Relaxed structures: P42/mnm RuO2(100) on I4/mmm Pt2Si(101)

8 cells of RuO2(100) on 8 of Pt2Si(101), with [013] along [15-1]; the film is strained by +1.2% and −0.1% in the plane and −0.7% along its normal. The learned potential PET-MAD placed the film on the substrate, for up to three pairs of terminations. DFT then relaxed up to 6 Å on each side of the interface, with the rest of the substrate held and the rest of the film rigid, and the same atoms of each slab alone.

The interface (96 O, 64 Pt, 48 Ru and 32 Si atoms), relaxed in r2SCAN+rVV10:
240
Lattice="9.8447 -3.5694 0 1.9689 10.7082 0 0 0 40.32" pbc="T T F"
Pt 7.873 -1.983 7.404
Pt 1.966 1.586 7.404
Pt 5.904 1.586 7.404
Pt 9.842 1.586 7.404
Pt 3.935 5.156 7.404
Pt 7.873 5.156 7.404
Pt 1.966 8.725 7.404
Pt 5.904 8.725 7.404
Si 9.843 -3.193 7.883
Si 3.936 0.376 7.883
Si 7.874 0.376 7.883
Si 1.968 3.946 7.883
Si 5.905 3.946 7.883
Si 9.843 3.946 7.883
Si 3.936 7.515 7.883
Si 7.874 7.515 7.883
Pt 5.905 -0.781 8.844
Pt 9.843 -0.781 8.844
Pt 3.936 2.788 8.844
Pt 7.874 2.788 8.844
Pt 1.967 6.358 8.844
Pt 5.905 6.358 8.844
Pt 9.843 6.358 8.844
Pt 3.936 9.927 8.844
Pt 9.844 -3.152 10.419
Pt 3.937 0.417 10.419
Pt 7.875 0.417 10.419
Pt 1.968 3.987 10.419
Pt 5.906 3.987 10.419
Pt 9.844 3.987 10.419
Pt 3.937 7.556 10.419
Pt 7.875 7.556 10.419
Si 5.906 -0.802 11.252
Si 9.844 -0.802 11.252
Si 3.937 2.768 11.252
Si 7.875 2.768 11.252
Si 1.968 6.337 11.252
Si 5.906 6.337 11.252
Si 9.844 6.337 11.252
Si 3.937 9.907 11.252
Pt 7.876 -2.017 12.057
Pt 1.969 1.553 12.057
Pt 5.907 1.553 12.057
Pt 9.845 1.553 12.057
Pt 3.938 5.122 12.057
Pt 7.876 5.122 12.057
Pt 1.969 8.691 12.057
Pt 5.907 8.691 12.057
Pt 5.907 -0.931 13.699
Pt 9.845 -0.931 13.699
Pt 3.938 2.639 13.699
Pt 7.876 2.639 13.699
Pt 1.969 6.208 13.699
Pt 5.907 6.208 13.699
Pt 9.845 6.208 13.699
Pt 3.938 9.778 13.699
Si 7.896 -2.151 14.547
Si 1.976 1.405 14.474
Si 5.874 1.392 14.528
Si 9.798 1.453 14.511
Si 3.951 5.015 14.465
Si 7.865 4.991 14.52
Si 2.007 8.601 14.574
Si 5.897 8.576 14.565
Pt 1.922 3.849 15.226
Pt 7.849 0.189 15.344
Pt 5.902 3.739 15.318
Pt 9.896 3.839 15.303
Pt 7.878 7.346 15.285
Pt 3.944 7.387 15.335
Pt 9.857 -3.36 15.369
Pt 3.928 0.175 15.362
Pt 2.007 1.581 16.792
Pt 3.886 5.009 16.802
Pt 9.759 1.542 16.938
Pt 7.875 -2.264 16.997
Pt 5.825 1.262 17
Pt 7.875 4.751 16.966
Pt 5.904 8.47 17.014
Pt 2.165 8.688 17.102
Si 1.931 3.909 17.646
Si 7.793 7.076 17.642
Si 9.989 3.873 17.736
Si 7.812 0.152 17.789
Si 5.883 3.619 17.789
Si 9.866 -3.296 18.305
Pt 9.858 -0.895 18.3
Pt 2.326 -0.488 18.274
Pt 5.736 5.967 18.318
Pt 3.903 2.616 18.426
Pt 2.048 6.224 18.505
Si 3.98 7.63 18.468
Pt 9.693 6.051 18.61
Si 4.516 0.221 18.783
Pt 7.665 2.335 18.759
Pt 5.882 -1.722 18.928
O 11.529 7.08 19.939
O 4.208 8.312 19.975
O 10.766 1.884 20.116
O 7.445 -1.28 20.208
O 5.133 0.743 20.231
O 3.042 3.153 20.216
O 8.36 3.686 20.161
O 6.536 6.224 20.179
Ru 9.256 -1.766 20.841
Ru 1.681 -0.505 20.865
Ru 7.065 0.478 20.936
Ru 10.192 3.569 20.918
Ru 8.212 5.576 20.876
Ru 6.026 7.931 20.925
Ru 4.825 2.659 20.953
Ru 2.623 4.918 20.981
O 3.45 -0.979 21.646
O 8.864 0.001 21.646
O 1.21 1.268 21.584
O 4.427 4.456 21.677
O 2.173 6.685 21.723
O 7.754 7.443 21.704
O 6.59 2.19 21.77
O 9.922 5.324 21.756
O 8.394 -2.718 22.281
O 6.146 -0.518 22.303
O 3.889 1.71 22.295
O 9.322 2.621 22.333
O 1.673 3.951 22.292
O 7.13 4.824 22.323
O 4.925 7.082 22.266
O 2.715 9.32 22.251
Ru 6.654 -2.254 23.097
Ru 4.394 -0.038 23.082
Ru 9.803 0.879 23.113
Ru 2.153 2.189 23.067
Ru 7.586 3.113 23.135
Ru 5.404 5.367 23.104
Ru 10.854 6.271 23.12
Ru 3.188 7.597 23.09
O 4.892 -1.765 23.94
O 10.273 -0.869 23.938
O 2.649 0.464 23.931
O 8.077 1.375 23.975
O 5.859 3.626 23.978
O 11.317 4.528 23.985
O 3.663 5.853 23.954
O 9.113 6.747 23.989
O 9.835 -3.508 24.479
O 7.592 -1.286 24.477
O 5.369 0.928 24.461
O 10.798 1.828 24.472
O 3.145 3.154 24.451
O 8.592 4.066 24.478
O 6.38 6.299 24.475
O 4.169 8.527 24.463
Ru 9.318 -1.799 25.337
Ru 1.694 -0.465 25.335
Ru 7.092 0.425 25.329
Ru 4.873 2.651 25.319
Ru 10.309 3.553 25.327
Ru 2.671 4.885 25.316
Ru 8.096 5.784 25.332
Ru 5.878 8.012 25.328
O 3.408 -0.98 26.192
O 8.823 -0.087 26.192
O 1.193 1.251 26.192
O 6.607 2.144 26.192
O 4.392 4.375 26.192
O 9.807 5.267 26.192
O 2.177 6.605 26.192
O 7.592 7.498 26.192
O 8.327 -2.763 26.668
O 6.112 -0.532 26.668
O 3.897 1.699 26.668
O 9.312 2.591 26.668
O 1.682 3.93 26.668
O 7.097 4.822 26.668
O 4.882 7.053 26.668
O 2.667 9.284 26.668
Ru 6.618 -2.252 27.541
Ru 4.403 -0.021 27.541
Ru 9.817 0.871 27.541
Ru 2.188 2.209 27.541
Ru 7.602 3.102 27.541
Ru 5.387 5.333 27.541
Ru 10.802 6.225 27.541
Ru 3.172 7.564 27.541
O 4.901 -1.736 28.402
O 10.316 -0.843 28.402
O 2.686 0.495 28.402
O 8.101 1.387 28.402
O 5.886 3.618 28.402
O 11.3 4.511 28.402
O 3.671 5.849 28.402
O 9.085 6.742 28.402
O 9.823 -3.519 28.901
O 7.609 -1.288 28.901
O 5.393 0.943 28.901
O 10.808 1.835 28.901
O 3.178 3.174 28.901
O 8.593 4.066 28.901
O 6.378 6.297 28.901
O 4.163 8.528 28.901
Ru 9.329 -1.798 29.767
Ru 1.699 -0.46 29.767
Ru 7.114 0.432 29.767
Ru 4.899 2.663 29.767
Ru 10.313 3.556 29.767
Ru 2.683 4.894 29.767
Ru 8.098 5.786 29.767
Ru 5.883 8.017 29.767
O 3.416 -0.975 30.633
O 8.831 -0.083 30.633
O 1.201 1.256 30.633
O 6.615 2.148 30.633
O 4.401 4.379 30.633
O 9.815 5.271 30.633
O 2.185 6.61 30.633
O 7.6 7.502 30.633
O 8.362 -2.74 31.151
O 6.147 -0.509 31.151
O 3.932 1.722 31.151
O 9.347 2.614 31.151
O 1.717 3.952 31.151
O 7.132 4.845 31.151
O 4.917 7.076 31.151
O 2.702 9.307 31.151
Ru 6.563 -2.303 31.995
Ru 4.348 -0.072 31.995
Ru 9.763 0.82 31.995
Ru 2.133 2.159 31.995
Ru 7.548 3.051 31.995
Ru 5.333 5.282 31.995
Ru 10.748 6.174 31.995
Ru 3.118 7.513 31.995
O 5.049 -1.591 32.908
O 2.834 0.64 32.908
O 8.248 1.533 32.908
O 0.619 2.871 32.908
O 6.033 3.764 32.908
O 3.818 5.994 32.908
O 9.233 6.887 32.908
O 1.603 8.225 32.908

The strained slab of P42/mnm RuO2(100) alone (96 O and 48 Ru atoms), relaxed in r2SCAN+rVV10:
144
Lattice="9.8447 -3.5694 0 1.9689 10.7082 0 0 0 26.88" pbc="T T F"
O 7.756 -1.153 6.957
O 0.127 0.186 6.957
O 5.542 1.078 6.957
O 3.327 3.309 6.957
O 8.741 4.202 6.957
O 1.112 5.54 6.957
O 6.526 6.433 6.957
O 4.311 8.663 6.957
Ru 9.253 -1.881 7.889
Ru 1.623 -0.542 7.889
Ru 7.038 0.35 7.889
Ru 4.823 2.581 7.889
Ru 10.238 3.473 7.889
Ru 2.608 4.812 7.889
Ru 8.023 5.704 7.889
Ru 5.807 7.935 7.889
O 3.424 -0.977 8.731
O 8.838 -0.085 8.731
O 1.209 1.254 8.731
O 6.623 2.146 8.731
O 4.408 4.377 8.731
O 9.823 5.269 8.731
O 2.193 6.608 8.731
O 7.608 7.5 8.731
O 8.317 -2.787 9.251
O 6.102 -0.556 9.251
O 3.887 1.675 9.251
O 9.302 2.567 9.251
O 1.672 3.906 9.251
O 7.087 4.798 9.251
O 4.872 7.029 9.251
O 2.656 9.26 9.251
Ru 6.603 -2.271 10.111
Ru 4.388 -0.04 10.111
Ru 9.802 0.852 10.111
Ru 2.173 2.191 10.111
Ru 7.587 3.083 10.111
Ru 5.372 5.314 10.111
Ru 10.787 6.206 10.111
Ru 3.157 7.545 10.111
O 4.877 -1.766 10.975
O 10.291 -0.873 10.975
O 2.661 0.465 10.975
O 8.076 1.358 10.975
O 5.861 3.589 10.975
O 11.276 4.481 10.975
O 3.646 5.819 10.975
O 9.061 6.712 10.975
O 9.797 -3.551 11.471
O 7.581 -1.32 11.471
O 5.366 0.911 11.471
O 10.781 1.803 11.471
O 3.151 3.141 11.471
O 8.566 4.034 11.471
O 6.351 6.265 11.471
O 4.136 8.495 11.471
Ru 9.296 -1.837 12.337
Ru 1.667 -0.498 12.337
Ru 7.081 0.394 12.337
Ru 4.866 2.625 12.337
Ru 10.281 3.517 12.338
Ru 2.651 4.856 12.337
Ru 8.066 5.748 12.338
Ru 5.851 7.979 12.338
O 3.388 -1.011 13.2
O 8.802 -0.118 13.2
O 1.172 1.22 13.2
O 6.587 2.113 13.2
O 4.372 4.343 13.2
O 9.787 5.236 13.2
O 2.157 6.574 13.2
O 7.572 7.467 13.2
O 8.307 -2.794 13.676
O 6.092 -0.563 13.676
O 3.877 1.668 13.676
O 9.291 2.56 13.676
O 1.662 3.899 13.676
O 7.076 4.791 13.676
O 4.861 7.022 13.676
O 2.646 9.253 13.676
Ru 6.597 -2.283 14.549
Ru 4.382 -0.052 14.549
Ru 9.797 0.84 14.549
Ru 2.167 2.178 14.549
Ru 7.582 3.071 14.549
Ru 5.366 5.302 14.549
Ru 10.781 6.194 14.549
Ru 3.151 7.532 14.549
O 4.881 -1.767 15.41
O 10.295 -0.874 15.41
O 2.666 0.464 15.41
O 8.08 1.356 15.41
O 5.865 3.587 15.41
O 11.28 4.48 15.41
O 3.65 5.818 15.41
O 9.065 6.711 15.41
O 9.803 -3.55 15.909
O 7.588 -1.319 15.909
O 5.373 0.912 15.909
O 10.788 1.804 15.909
O 3.158 3.143 15.909
O 8.572 4.035 15.909
O 6.357 6.266 15.909
O 4.142 8.497 15.909
Ru 9.308 -1.829 16.775
Ru 1.679 -0.491 16.775
Ru 7.093 0.401 16.775
Ru 4.878 2.632 16.775
Ru 10.293 3.525 16.775
Ru 2.663 4.863 16.775
Ru 8.078 5.755 16.775
Ru 5.862 7.986 16.775
O 3.396 -1.006 17.641
O 8.81 -0.114 17.641
O 1.18 1.225 17.641
O 6.595 2.117 17.641
O 4.38 4.348 17.641
O 9.795 5.24 17.641
O 2.165 6.579 17.641
O 7.579 7.471 17.641
O 8.342 -2.771 18.16
O 6.127 -0.54 18.16
O 3.912 1.691 18.16
O 9.326 2.583 18.16
O 1.697 3.921 18.16
O 7.111 4.814 18.16
O 4.896 7.045 18.16
O 2.681 9.276 18.16
Ru 6.543 -2.334 19.003
Ru 4.328 -0.103 19.003
Ru 9.742 0.789 19.003
Ru 2.113 2.128 19.003
Ru 7.527 3.02 19.003
Ru 5.312 5.251 19.003
Ru 10.727 6.143 19.003
Ru 3.097 7.482 19.003
O 5.028 -1.622 19.916
O 2.813 0.609 19.916
O 8.228 1.502 19.916
O 0.598 2.84 19.916
O 6.013 3.733 19.916
O 3.798 5.963 19.916
O 9.212 6.856 19.916
O 1.583 8.194 19.916
